Relaxed structures: Fm-3m Au(100) on Fm-3m KF(100)

8 cells of Au(100) on 5 of KF(100), with [010] along [01-3]; the film is strained by +1.5% and +1.5% in the plane and −2.6% along its normal. The learned potential PET-MAD placed the film on the substrate, for up to three pairs of terminations. DFT then relaxed up to 6 Å on each side of the interface, with the rest of the substrate held and the rest of the film rigid, and the same atoms of each slab alone.

The interface (Au48F35K35), relaxed in r2SCAN+rVV10:
118
Lattice="3.7311 7.4622 0 -7.4622 3.7311 0 0 0 43.2" pbc="T T F"
K 0 0 7.168
F -1.866 1.864 7.19
K -3.731 3.731 7.168
K 0 3.731 7.168
F -5.597 5.595 7.19
F -1.866 5.595 7.19
F 1.865 5.595 7.19
K -3.731 7.462 7.168
K 0 7.462 7.168
F -1.866 9.326 7.19
F 0.004 0.005 9.802
K -1.857 1.873 9.814
F -3.728 3.736 9.802
F 0.004 3.737 9.802
K -5.588 5.604 9.814
K -1.857 5.604 9.814
K 1.875 5.604 9.814
F -3.728 7.468 9.802
F 0.004 7.468 9.802
K -1.857 9.335 9.814
K 0 0 12.458
F -1.866 1.866 12.458
K -3.731 3.731 12.458
K 0 3.731 12.458
F -5.597 5.597 12.458
F -1.866 5.597 12.458
F 1.866 5.597 12.458
K -3.731 7.462 12.458
K 0 7.462 12.458
F -1.866 9.328 12.458
F 0 0 15.096
K -1.866 1.866 15.096
F -3.731 3.731 15.096
F 0 3.731 15.096
K -5.597 5.597 15.096
K -1.866 5.597 15.096
K 1.866 5.597 15.096
F -3.731 7.462 15.096
F 0 7.462 15.096
K -1.866 9.328 15.096
K 0 0 17.735
F -1.866 1.866 17.735
K -3.731 3.731 17.735
K 0 3.731 17.735
F -5.597 5.597 17.735
F -1.866 5.597 17.735
F 1.866 5.597 17.735
K -3.731 7.462 17.735
K 0 7.462 17.735
F -1.866 9.328 17.735
K -1.861 1.863 20.369
F -7.46 3.731 20.353
F -3.716 3.739 20.381
F -0.004 3.744 20.384
K -5.596 5.596 20.365
K -1.862 5.596 20.418
K 1.873 5.598 20.372
F -3.719 7.452 20.383
F -0.007 7.453 20.385
K -1.862 9.33 20.366
K -0.001 0.016 22.964
F -1.849 1.895 22.967
K -3.731 3.703 23.007
K 0.036 3.741 23.015
F -5.571 5.59 22.953
F 1.841 5.63 22.982
K -3.761 7.467 23.011
K -0.008 7.5 23.016
F -1.889 9.311 22.96
F -1.859 5.595 23.219
Au -1.768 5.524 25.899
Au 1.091 6.423 26.035
Au -0.849 2.671 26.058
Au -4.605 4.607 26.075
Au -5.495 7.374 26.069
Au -2.665 8.366 26.055
Au 0.111 9.255 26.068
Au -3.618 11.112 26.154
Au -2.687 3.691 28
Au 0.069 4.591 27.989
Au -3.587 6.455 28
Au -0.821 7.345 27.988
Au -6.432 5.543 28.078
Au 1.946 8.305 28.066
Au -4.556 9.221 28.065
Au -1.732 10.181 28.077
Au -0.842 2.734 30.016
Au -4.543 4.6 30.018
Au -1.757 5.52 30.016
Au 1.025 6.436 30.016
Au -5.492 7.386 30.018
Au -2.677 8.302 30.017
Au 0.109 9.246 30.018
Au -3.627 11.112 30.026
Au -2.692 3.652 32.006
Au 0.106 4.585 32.006
Au -6.423 5.517 32.006
Au -3.625 6.45 32.006
Au -0.827 7.383 32.006
Au 1.972 8.316 32.006
Au -4.558 9.248 32.006
Au -1.759 10.181 32.006
Au -0.829 2.714 34.023
Au -4.561 4.579 34.023
Au -1.762 5.512 34.023
Au 1.036 6.445 34.023
Au -5.493 7.378 34.023
Au -2.695 8.31 34.023
Au 0.103 9.243 34.023
Au -3.628 11.109 34.023
Au -2.694 3.648 36
Au 0.104 4.581 36
Au -6.425 5.514 36
Au -3.627 6.446 36
Au -0.829 7.379 36
Au 1.97 8.312 36
Au -4.56 9.245 36
Au -1.761 10.178 36

The strained slab of Fm-3m Au(100) alone (Au48), relaxed in r2SCAN+rVV10:
48
Lattice="3.7311 7.4622 0 -7.4622 3.7311 0 0 0 23.04" pbc="T T F"
Au -0.827 2.719 6.56
Au -4.558 4.585 6.56
Au -1.759 5.519 6.56
Au 1.038 6.452 6.56
Au -5.491 7.384 6.56
Au -2.692 8.317 6.56
Au 0.108 9.25 6.56
Au -3.624 11.117 6.56
Au -2.692 3.653 8.543
Au 0.105 4.584 8.542
Au -6.423 5.518 8.544
Au -3.626 6.45 8.542
Au -0.827 7.384 8.543
Au 1.971 8.315 8.543
Au -4.558 9.249 8.542
Au -1.76 10.181 8.543
Au -0.828 2.719 10.529
Au -4.559 4.585 10.529
Au -1.761 5.518 10.529
Au 1.037 6.45 10.529
Au -5.492 7.383 10.529
Au -2.694 8.315 10.529
Au 0.105 9.249 10.53
Au -3.626 11.114 10.529
Au -2.694 3.651 12.523
Au 0.104 4.584 12.523
Au -6.425 5.516 12.523
Au -3.627 6.449 12.523
Au -0.829 7.382 12.523
Au 1.97 8.315 12.523
Au -4.56 9.247 12.523
Au -1.761 10.18 12.523
Au -0.831 2.713 14.54
Au -4.562 4.578 14.54
Au -1.764 5.511 14.54
Au 1.034 6.444 14.54
Au -5.495 7.377 14.54
Au -2.697 8.309 14.54
Au 0.101 9.242 14.54
Au -3.63 11.108 14.54
Au -2.696 3.647 16.517
Au 0.102 4.58 16.517
Au -6.427 5.513 16.517
Au -3.629 6.446 16.517
Au -0.831 7.378 16.517
Au 1.968 8.311 16.517
Au -4.562 9.244 16.517
Au -1.763 10.177 16.517
